Relaxed structures: I41/amd ZrSiO4(100) on P63/m Ba4Ta2O9(10-12)

3 cells of ZrSiO4(100) on 1 of Ba4Ta2O9(10-12), with [001] along [1-210]; the film is strained by +1.3% and −1.6% in the plane and +0.1% along its normal. The learned potential PET-MAD placed the film on the substrate, for up to three pairs of terminations. DFT then relaxed up to 6 Å on each side of the interface, with the rest of the substrate held and the rest of the film rigid, and the same atoms of each slab alone.

The interface (40 Ba, 234 O, 36 Si, 20 Ta and 36 Zr atoms), relaxed in r2SCAN+rVV10:
366
Lattice="6.0694 0 0 0 19.4946 0 0 0 56" pbc="T T F"
O 4.516 13.919 6.939
O 1.441 13.927 7.188
Ba 6.014 11.85 7.344
O 2.524 4.763 7.557
O 2.991 11.54 7.663
Ba 0.054 4.115 7.832
Ta 3.069 13.555 8.014
Ba 0.011 14.866 9.114
O 3.126 15.152 9.143
O 4.836 10.044 9.221
Ta 3.055 4.814 9.323
O 4.727 5.745 9.259
Ba 0.11 7.959 9.325
O 4.269 2.999 9.365
O 4.552 12.764 9.421
Ba 3.041 17.585 9.461
Ta 3.219 10.989 9.584
O 1.549 3.258 9.68
O 1.81 12.617 9.692
O 1.933 9.636 9.916
O 2.657 0.626 10.043
O 1.841 6.115 9.98
Ba 0.107 0.864 10.218
O 0.995 17.018 10.688
Ta 3.056 2.306 10.89
Ba 0.118 11.455 11.257
O 3.585 11.315 11.444
O 3.331 4.319 11.454
O 4.399 17.207 11.471
Ba 0.025 4.671 11.65
Ba 3.086 14.099 11.623
O 5.827 14.656 11.834
O 4.564 1.752 11.888
Ba 3.013 7.438 11.921
O 5.704 7.683 11.906
O 1.671 2.208 12.203
Ta 6.046 16.645 12.274
O 0.415 18.24 13.229
O 1.214 12.793 13.365
O 1.459 15.666 13.53
Ba 3.035 17.966 13.535
O 1.169 6.045 13.728
O 1.63 8.801 13.71
Ba 0 1.244 13.84
Ta 0 7.841 13.777
Ba 3.035 10.991 13.84
Ta 0 14.141 13.904
O 4.439 13.181 13.971
O 4.9 15.937 13.953
Ba 3.035 4.017 14.145
O 4.61 6.316 14.151
O 4.855 9.189 14.316
O 5.654 3.742 14.452
O 4.249 0.058 15.278
Ta 0 5.339 15.379
Ba 3.035 14.709 15.621
O 0.415 14.316 15.742
O 1.405 0.446 15.884
O 0.29 7.408 15.856
Ba 3.035 7.535 16.054
Ba 0 17.282 16.054
O 1.63 4.876 16.223
O 2.745 17.409 16.251
O 2.619 10.501 16.365
Ba 0 10.108 16.486
Ta 3.035 19.478 16.728
O 4.855 5.264 16.829
O 3.45 1.58 17.656
O 4.249 15.628 17.791
Ba 0 1.306 17.962
O 4.494 18.501 17.957
O 4.665 11.636 18.137
O 4.204 8.88 18.154
Ta 3.035 10.676 18.203
Ba 3.035 4.078 18.267
Ba 0 13.826 18.267
Ta 3.035 16.976 18.331
O 1.405 16.016 18.397
O 1.866 18.771 18.38
Ba 0 6.851 18.572
O 1.576 9.151 18.577
O 1.82 12.024 18.743
O 2.619 6.576 18.878
O 1.214 2.892 19.705
Ta 3.035 8.173 19.806
Ba 0 17.543 20.047
O 3.45 17.15 20.169
O 4.439 3.28 20.311
O 3.325 10.243 20.283
Ba 3.035 0.622 20.48
Ba 0 10.369 20.48
O 4.665 7.711 20.65
O 5.779 0.748 20.678
O 5.654 13.336 20.792
Ba 3.035 12.942 20.913
Ta 0 2.818 21.154
O 1.82 8.099 21.256
O 0.415 4.415 22.082
O 1.214 18.462 22.218
O 1.459 1.841 22.383
Ba 3.035 4.14 22.389
O 1.169 11.714 22.581
Ta 0 13.51 22.63
O 1.63 14.47 22.563
Ba 0 6.913 22.694
Ba 3.035 16.66 22.694
Ta 0 0.315 22.757
O 4.9 2.111 22.806
O 4.439 18.85 22.824
Ba 3.035 9.686 22.998
O 4.61 11.985 23.004
O 4.855 14.858 23.169
O 5.654 9.411 23.305
O 3.832 6.208 23.893
Ta 6.066 10.982 24.28
O 0.352 0.402 24.615
Ba 3.062 0.779 24.647
O 0.244 12.993 24.667
Ba 2.994 13.326 24.678
Ba 0.029 3.526 24.816
Ba 0.009 16.679 24.789
O 2.508 17.592 24.948
O 2.773 3.917 25.045
O 1.137 6.369 24.974
O 1.631 10.468 25.105
Ta 2.939 6.029 25.534
O 4.933 10.724 25.795
O 3.37 7.687 26.377
O 4.461 2.298 26.594
O 4.479 5.131 26.641
O 1.672 15.557 26.55
O 4.698 17.902 26.606
Ta 2.969 17.022 26.652
O 4.155 15.171 26.804
O 1.531 2.378 26.905
Ba 5.943 7.337 26.851
O 2.604 12.685 27.029
Ta 3.03 3.463 27.085
O 1.937 5.159 27.233
Ba 2.906 10.175 27.223
Ba 5.934 12.741 27.388
Ba 0.029 0.442 27.544
O 1.953 18.16 27.67
Ta 2.896 14.237 28.167
Ba 5.961 16.46 28.438
Ba 6.023 4.125 28.47
O 1.184 14.261 28.728
O 3.34 3.242 29.049
O 3.94 13.032 29.275
O 3.409 15.818 29.317
O 0.193 6.137 30.12
O 1.11 9.311 30.07
O 0.106 19.031 30.146
O 0.91 2.663 30.206
O 0.253 12.364 30.194
O 0.986 16.046 30.507
O 2.467 0.779 31.125
Zr 2.883 2.853 31.067
O 4.785 10.452 31.133
O 4.843 8.124 31.171
Si 5.995 9.332 31.187
Zr 4.468 12.618 31.239
O 4.765 1.655 31.313
O 4.899 4.069 31.255
O 2.457 4.922 31.251
Si 1.34 6.125 31.273
O 2.512 7.279 31.251
O 2.514 11.381 31.302
Si 1.359 12.562 31.341
Zr 2.884 15.835 31.329
O 2.5 17.956 31.343
Si 1.312 19.089 31.251
Si 5.928 2.788 31.428
O 2.414 13.801 31.408
Zr 4.437 6.101 31.504
Zr 2.873 9.37 31.472
O 4.896 14.636 31.468
O 4.823 17.063 31.498
Zr 4.383 19.079 31.516
Si 5.932 15.865 31.621
O 0.89 9.34 32.534
O 0.9 2.856 32.642
O 0.333 6.135 32.576
O 0.345 12.536 32.624
O 0.345 19.165 32.582
O 0.888 15.84 32.842
O 3.335 2.884 33.407
O 4.015 12.567 33.439
O 3.991 6.125 33.47
O 3.335 9.322 33.457
O 3.362 15.861 33.476
O 3.995 19.15 33.489
Si 4.392 2.862 34.643
O 1.839 0.826 34.704
O 5.5 1.664 34.679
Zr 1.398 2.855 34.667
O 5.489 4.082 34.669
O 1.83 4.923 34.691
Si 2.917 6.121 34.71
Zr 5.98 6.095 34.707
O 1.837 7.328 34.681
O 5.492 8.135 34.671
Zr 1.347 9.382 34.685
Si 4.415 9.352 34.694
O 5.51 10.542 34.685
O 1.859 11.37 34.671
Si 2.948 12.592 34.66
Zr 5.95 12.63 34.654
O 1.843 13.779 34.7
Zr 1.44 15.835 34.749
Si 4.43 15.864 34.69
O 5.491 17.093 34.73
O 1.836 17.918 34.701
Si 2.917 19.112 34.715
Zr 5.979 19.104 34.696
O 5.504 14.65 34.754
O 3.349 2.862 35.904
O 4.002 6.109 35.905
O 3.349 9.36 35.904
O 4.002 12.608 35.905
O 3.349 15.858 35.904
O 4.002 19.106 35.905
O 0.967 2.861 36.771
O 0.315 6.111 36.771
O 0.967 9.359 36.771
O 0.315 12.609 36.771
O 0.967 15.857 36.771
O 0.315 19.107 36.771
O 2.484 0.811 37.99
O 4.866 1.664 37.989
Zr 2.923 2.861 37.99
Si 5.964 2.861 37.99
O 4.869 4.06 37.991
O 2.483 4.911 37.99
Si 1.388 6.111 37.99
Zr 4.429 6.11 37.99
O 2.484 7.309 37.99
O 4.866 8.162 37.989
Zr 2.923 9.359 37.99
Si 5.964 9.359 37.99
O 4.869 10.558 37.991
O 2.483 11.409 37.99
Si 1.388 12.609 37.99
Zr 4.429 12.608 37.99
O 2.484 13.808 37.99
O 4.866 14.66 37.989
Zr 2.923 15.858 37.99
Si 5.964 15.857 37.99
O 4.869 17.056 37.991
O 2.483 17.908 37.99
Si 1.388 19.107 37.99
Zr 4.429 19.107 37.99
O 0.967 2.86 39.209
O 0.315 6.111 39.209
O 0.967 9.359 39.209
O 0.315 12.609 39.209
O 0.967 15.857 39.209
O 0.315 19.108 39.209
O 3.349 2.862 40.075
O 4.002 6.11 40.075
O 3.349 9.36 40.075
O 4.002 12.608 40.075
O 3.349 15.858 40.075
O 4.002 19.106 40.075
O 1.834 0.811 41.295
O 5.518 1.662 41.294
Zr 1.394 2.861 41.294
Si 4.423 2.861 41.294
O 5.519 4.06 41.295
O 1.831 4.913 41.294
Si 2.929 6.11 41.294
Zr 5.958 6.11 41.295
O 1.834 7.309 41.295
O 5.518 8.16 41.294
Zr 1.394 9.359 41.294
Si 4.423 9.36 41.294
O 5.519 10.559 41.295
O 1.831 11.411 41.294
Si 2.929 12.608 41.294
Zr 5.958 12.608 41.295
O 1.834 13.807 41.295
O 5.518 14.658 41.294
Zr 1.394 15.857 41.294
Si 4.423 15.858 41.294
O 5.519 17.057 41.295
O 1.831 17.909 41.294
Si 2.929 19.106 41.294
Zr 5.958 19.107 41.295
O 3.349 2.862 42.514
O 4.002 6.109 42.514
O 3.349 9.36 42.514
O 4.002 12.608 42.514
O 3.349 15.858 42.514
O 4.002 19.106 42.514
O 0.967 2.861 43.38
O 0.315 6.111 43.38
O 0.967 9.359 43.38
O 0.315 12.609 43.38
O 0.967 15.857 43.38
O 0.315 19.107 43.38
O 2.467 0.818 44.593
O 4.883 1.655 44.592
Zr 2.944 2.861 44.6
Si 5.971 2.86 44.597
O 4.884 4.066 44.592
O 2.468 4.905 44.592
Si 1.38 6.11 44.598
Zr 4.409 6.11 44.6
O 2.467 7.316 44.593
O 4.883 8.153 44.592
Zr 2.944 9.359 44.6
Si 5.971 9.358 44.597
O 4.884 10.564 44.592
O 2.468 11.403 44.592
Si 1.38 12.608 44.598
Zr 4.409 12.608 44.6
O 2.467 13.814 44.593
O 4.883 14.652 44.592
Zr 2.944 15.857 44.6
Si 5.971 15.856 44.597
O 4.884 17.062 44.592
O 2.468 17.901 44.592
Si 1.38 19.106 44.598
Zr 4.409 19.106 44.6
O 0.99 2.862 45.813
O 0.291 6.109 45.814
O 0.99 9.36 45.813
O 0.291 12.607 45.814
O 0.99 15.858 45.813
O 0.291 19.105 45.814
O 3.418 2.861 46.655
O 3.934 6.108 46.656
O 3.418 9.359 46.655
O 3.934 12.607 46.656
O 3.418 15.857 46.655
O 3.934 19.105 46.656
Zr 1.476 2.859 47.842
Zr 5.873 6.108 47.843
Zr 1.476 9.357 47.842
Zr 5.873 12.607 47.843
Zr 1.476 15.856 47.842
Zr 5.873 19.105 47.843
O 1.799 0.786 48.021
O 5.553 1.684 48.023
Si 4.397 2.86 48.006
O 5.552 4.037 48.024
O 1.797 4.933 48.024
Si 2.955 6.108 48.006
O 1.799 7.284 48.021
O 5.553 8.182 48.023
Si 4.397 9.358 48.006
O 5.552 10.535 48.024
O 1.797 11.431 48.024
Si 2.955 12.606 48.006
O 1.799 13.782 48.021
O 5.553 14.68 48.023
Si 4.397 15.856 48.006
O 5.552 17.033 48.024
O 1.797 17.929 48.024
Si 2.955 19.104 48.006
O 3.187 2.859 49.058
O 4.162 6.11 49.06
O 3.187 9.358 49.058
O 4.162 12.608 49.06
O 3.187 15.856 49.058
O 4.162 19.106 49.06

The strained slab of I41/amd ZrSiO4(100) alone (144 O, 36 Si and 36 Zr atoms), relaxed in r2SCAN+rVV10:
216
Lattice="6.0694 0 0 0 19.4946 0 0 0 32" pbc="T T F"
O 1.139 2.865 6.588
O 0.158 6.113 6.588
O 1.139 9.363 6.588
O 0.158 12.611 6.588
O 1.139 15.861 6.588
O 0.158 19.11 6.588
O 2.528 0.79 7.623
O 4.839 1.69 7.623
Si 5.996 2.865 7.641
O 4.839 4.039 7.624
O 2.528 4.939 7.623
Si 1.371 6.114 7.641
O 2.528 7.288 7.623
O 4.839 8.189 7.623
Si 5.996 9.363 7.641
O 4.839 10.537 7.623
O 2.528 11.438 7.623
Si 1.37 12.612 7.641
O 2.528 13.786 7.623
O 4.839 14.687 7.623
Si 5.996 15.861 7.641
O 4.839 17.035 7.623
O 2.528 17.936 7.623
Si 1.371 19.11 7.641
Zr 2.852 2.864 7.796
Zr 4.515 6.114 7.796
Zr 2.852 9.363 7.796
Zr 4.515 12.612 7.796
Zr 2.852 15.861 7.796
Zr 4.515 19.11 7.796
O 0.904 2.864 8.988
O 0.393 6.114 8.988
O 0.904 9.362 8.988
O 0.393 12.612 8.988
O 0.904 15.861 8.988
O 0.393 19.11 8.988
O 3.333 2.865 9.828
O 4.034 6.114 9.828
O 3.333 9.363 9.828
O 4.034 12.612 9.828
O 3.333 15.861 9.828
O 4.034 19.11 9.828
O 1.857 0.823 11.048
O 5.51 1.658 11.048
Zr 1.381 2.865 11.045
Si 4.423 2.865 11.045
O 5.51 4.072 11.047
O 1.857 4.907 11.048
Si 2.944 6.114 11.045
Zr 5.986 6.114 11.045
O 1.857 7.321 11.048
O 5.51 8.156 11.048
Zr 1.381 9.363 11.045
Si 4.423 9.363 11.045
O 5.51 10.57 11.047
O 1.857 11.405 11.048
Si 2.944 12.612 11.045
Zr 5.986 12.612 11.045
O 1.857 13.819 11.048
O 5.51 14.654 11.048
Zr 1.381 15.861 11.045
Si 4.423 15.861 11.045
O 5.51 17.068 11.048
O 1.857 17.904 11.048
Si 2.944 19.11 11.045
Zr 5.986 19.11 11.045
O 3.357 2.866 12.262
O 4.01 6.113 12.263
O 3.357 9.364 12.262
O 4.01 12.612 12.263
O 3.357 15.862 12.262
O 4.01 19.11 12.263
O 0.975 2.865 13.129
O 0.323 6.115 13.129
O 0.975 9.363 13.129
O 0.323 12.613 13.129
O 0.975 15.861 13.129
O 0.323 19.111 13.129
O 2.492 0.815 14.348
O 4.874 1.668 14.347
Zr 2.931 2.865 14.348
Si 5.972 2.865 14.348
O 4.877 4.064 14.349
O 2.491 4.915 14.348
Si 1.396 6.114 14.348
Zr 4.436 6.114 14.348
O 2.492 7.314 14.348
O 4.874 8.166 14.347
Zr 2.931 9.363 14.348
Si 5.972 9.363 14.348
O 4.877 10.562 14.349
O 2.491 11.413 14.348
Si 1.396 12.613 14.348
Zr 4.436 12.612 14.348
O 2.492 13.812 14.348
O 4.874 14.664 14.347
Zr 2.931 15.862 14.348
Si 5.972 15.861 14.348
O 4.877 17.06 14.349
O 2.491 17.912 14.348
Si 1.396 19.111 14.348
Zr 4.436 19.111 14.348
O 0.975 2.864 15.567
O 0.322 6.115 15.567
O 0.975 9.363 15.567
O 0.322 12.613 15.567
O 0.975 15.861 15.567
O 0.322 19.111 15.567
O 3.357 2.866 16.433
O 4.01 6.114 16.433
O 3.357 9.364 16.433
O 4.01 12.612 16.433
O 3.357 15.862 16.433
O 4.01 19.11 16.433
O 1.842 0.815 17.653
O 5.526 1.666 17.652
Zr 1.402 2.865 17.652
Si 4.43 2.865 17.652
O 5.526 4.064 17.653
O 1.839 4.917 17.652
Si 2.937 6.114 17.652
Zr 5.965 6.114 17.653
O 1.842 7.313 17.653
O 5.526 8.164 17.652
Zr 1.402 9.363 17.652
Si 4.43 9.364 17.652
O 5.526 10.563 17.653
O 1.839 11.415 17.652
Si 2.937 12.612 17.652
Zr 5.965 12.613 17.653
O 1.842 13.811 17.653
O 5.526 14.662 17.652
Zr 1.402 15.861 17.652
Si 4.43 15.862 17.652
O 5.526 17.061 17.653
O 1.839 17.913 17.652
Si 2.937 19.11 17.652
Zr 5.965 19.111 17.653
O 3.357 2.866 18.872
O 4.01 6.113 18.872
O 3.357 9.364 18.872
O 4.01 12.612 18.872
O 3.357 15.862 18.872
O 4.01 19.11 18.872
O 0.975 2.865 19.738
O 0.323 6.115 19.738
O 0.975 9.363 19.738
O 0.323 12.613 19.738
O 0.975 15.861 19.738
O 0.323 19.111 19.738
O 4.892 4.07 20.95
O 4.892 10.568 20.95
O 4.892 17.066 20.95
O 2.475 0.822 20.951
O 4.891 1.659 20.95
Zr 2.951 2.865 20.958
Si 5.978 2.864 20.955
O 2.476 4.909 20.95
Si 1.388 6.114 20.956
Zr 4.416 6.114 20.958
O 2.475 7.32 20.951
O 4.891 8.157 20.95
Zr 2.951 9.363 20.958
Si 5.978 9.362 20.955
O 2.476 11.407 20.95
Si 1.388 12.612 20.956
Zr 4.416 12.612 20.958
O 2.475 13.818 20.951
O 4.891 14.656 20.95
Zr 2.951 15.861 20.958
Si 5.978 15.86 20.955
O 2.476 17.905 20.95
Si 1.388 19.11 20.956
Zr 4.416 19.11 20.958
O 0.998 2.866 22.172
O 0.298 6.113 22.172
O 0.998 9.364 22.172
O 0.298 12.611 22.172
O 0.998 15.862 22.172
O 0.298 19.109 22.172
O 3.426 2.865 23.013
O 3.942 6.112 23.014
O 3.426 9.363 23.013
O 3.942 12.611 23.014
O 3.426 15.861 23.013
O 3.942 19.109 23.014
Zr 1.484 2.863 24.2
Zr 5.881 6.112 24.201
Zr 1.484 9.361 24.2
Zr 5.881 12.611 24.201
Zr 1.484 15.86 24.2
Zr 5.881 19.109 24.201
O 1.807 0.79 24.379
O 5.561 1.688 24.381
Si 4.404 2.864 24.364
O 5.56 4.041 24.382
O 1.805 4.936 24.382
Si 2.962 6.112 24.364
O 1.807 7.288 24.379
O 5.561 8.186 24.381
Si 4.404 9.362 24.364
O 5.56 10.539 24.382
O 1.805 11.435 24.382
Si 2.962 12.61 24.364
O 1.807 13.786 24.379
O 5.561 14.684 24.381
Si 4.404 15.86 24.364
O 5.56 17.037 24.382
O 1.805 17.933 24.382
Si 2.962 19.108 24.364
O 3.195 2.863 25.416
O 4.17 6.114 25.418
O 3.195 9.362 25.416
O 4.17 12.612 25.418
O 3.195 15.86 25.416
O 4.17 19.11 25.418
